Relaxed crystal structures

MnRhGe (Pnma), relaxed in r2SCAN+rVV10:
{"group": "Pnma", "cell": {"a": 6.111, "b": 3.906, "c": 7.38}, "sites": [["Mn", "4c", 0.0314, 0.25, 0.688], ["Rh", "4c", 0.1619, 0.25, 0.0637], ["Ge", "4c", 0.764, 0.25, 0.1205]]}

Mn2Rh3Ge (P-3m1), relaxed in r2SCAN+rVV10:
{"group": "P-3m1", "cell": {"a": 4.252, "c": 5.229}, "sites": [["Ge", "1a", 0, 0, 0], ["Mn", "2d", "1/3", "2/3", 0.3389], ["Rh", "1b", 0, 0, 0.5], ["Rh", "2d", "1/3", "2/3", 0.8391]]}

Mn2RhSn (I-4m2), relaxed in r2SCAN+rVV10:
{"group": "I-4m2", "cell": {"a": 4.034, "c": 7.611}, "sites": [["Sn", "2a", 0, 0, 0], ["Mn", "2b", 0, 0, 0.5], ["Mn", "2c", 0, 0.5, 0.25], ["Rh", "2d", 0, 0.5, 0.75]]}

Mn4Rh5Ge (R-3m), relaxed in r2SCAN+rVV10:
{"group": "R-3m", "cell": {"a": 4.266, "c": 26.181}, "sites": [["Ge", "3a", 0, 0, 0], ["Mn", "6c", 0, 0, 0.1996], ["Mn", "6c", 0, 0, 0.4018], ["Rh", "6c", 0, 0, 0.0973], ["Rh", "6c", 0, 0, 0.3024], ["Rh", "3b", 0, 0, 0.5]]}

Mn2RhPd (I4/mmm), relaxed in r2SCAN+rVV10:
{"group": "I4/mmm", "cell": {"a": 3.982, "c": 7.134}, "sites": [["Mn", "4d", 0, 0.5, 0.25], ["Rh", "2a", 0, 0, 0], ["Pd", "2b", 0, 0, 0.5]]}

MnRhAs (P-62m), relaxed in r2SCAN+rVV10:
{"group": "P-62m", "cell": {"a": 6.452, "c": 3.704}, "sites": [["Mn", "3g", 0.59, 0, 0.5], ["Rh", "3f", 0.2538, 0, 0], ["As", "2c", "1/3", "2/3", 0], ["As", "1b", 0, 0, 0.5]]}

Mn3Rh4As (Im-3m), relaxed in r2SCAN+rVV10:
{"group": "Im-3m", "cell": {"a": 6.048}, "sites": [["As", "2a", 0, 0, 0], ["Mn", "6b", 0, 0.5, 0.5], ["Rh", "8c", 0.25, 0.25, 0.25]]}

Mn4Rh5Sb (C2/m), relaxed in r2SCAN+rVV10:
{"group": "C2/m", "cell": {"a": 12.978, "b": 4.331, "c": 5.307, "beta": 105.67}, "sites": [["Sb", "2a", 0, 0, 0], ["Mn", "4i", 0.2027, 0, 0.7979], ["Mn", "4i", 0.397, 0, 0.5905], ["Rh", "2c", 0, 0, 0.5], ["Rh", "4i", 0.2001, 0, 0.2998], ["Rh", "4i", 0.3998, 0, 0.1016]]}

Mn4Rh4PdSb (C2/m), relaxed in r2SCAN+rVV10:
{"group": "C2/m", "cell": {"a": 13.054, "b": 4.349, "c": 5.357, "beta": 105.74}, "sites": [["Sb", "2a", 0, 0, 0], ["Mn", "4i", 0.2043, 0, 0.8006], ["Mn", "4i", 0.3947, 0, 0.5915], ["Pd", "2c", 0, 0, 0.5], ["Rh", "4i", 0.1995, 0, 0.2983], ["Rh", "4i", 0.4008, 0, 0.1034]]}

Mn3Rh3IrSb (R3m), relaxed in r2SCAN+rVV10:
{"group": "R3m", "cell": {"a": 4.346, "c": 21.365}, "sites": [["Sb", "3a", 0, 0, 0], ["Ir", "3a", 0, 0, 0.1256], ["Mn", "3a", 0, 0, 0.2468], ["Rh", "3a", 0, 0, 0.3757], ["Mn", "3a", 0, 0, 0.5005], ["Rh", "3a", 0, 0, 0.6255], ["Mn", "3a", 0, 0, 0.754], ["Rh", "3a", 0, 0, 0.875]]}

Mn4Rh4IrSb (R3m), relaxed in r2SCAN+rVV10:
{"group": "R3m", "cell": {"a": 4.331, "c": 26.562}, "sites": [["Sb", "3a", 0, 0, 0], ["Ir", "3a", 0, 0, 0.1008], ["Mn", "3a", 0, 0, 0.1996], ["Rh", "3a", 0, 0, 0.3003], ["Mn", "3a", 0, 0, 0.4036], ["Rh", "3a", 0, 0, 0.4999], ["Mn", "3a", 0, 0, 0.5966], ["Rh", "3a", 0, 0, 0.7008], ["Mn", "3a", 0, 0, 0.8013], ["Rh", "3a", 0, 0, 0.8999]]}

Mn2Rh3Ge (P-3m1), relaxed in r2SCAN:
{"group": "P-3m1", "cell": {"a": 4.267, "c": 5.248}, "sites": [["Ge", "1a", 0, 0, 0], ["Mn", "2d", "1/3", "2/3", 0.3392], ["Rh", "1b", 0, 0, 0.5], ["Rh", "2d", "1/3", "2/3", 0.8395]]}

Mn2Rh3Ge (Immm), relaxed in r2SCAN+rVV10:
{"group": "Immm", "cell": {"a": 4.257, "b": 12.775, "c": 6.025}, "sites": [["Mn", "2a", 0, 0, 0], ["Ge", "4g", 0, 0.3324, 0], ["Mn", "2c", 0, 0, 0.5], ["Mn", "4h", 0, 0.3371, 0.5], ["Rh", "4j", 0.5, 0, 0.2563], ["Rh", "8l", 0, 0.1687, 0.2532]]}

Mn2Rh3Ge (I4/mmm), relaxed in r2SCAN+rVV10:
{"group": "I4/mmm", "cell": {"a": 4.259, "c": 18.077}, "sites": [["Mn", "2a", 0, 0, 0], ["Mn", "2b", 0, 0, 0.5], ["Mn", "4e", 0, 0, 0.1666], ["Ge", "4e", 0, 0, 0.3348], ["Rh", "8g", 0, 0.5, 0.0859], ["Rh", "4d", 0, 0.5, 0.25]]}
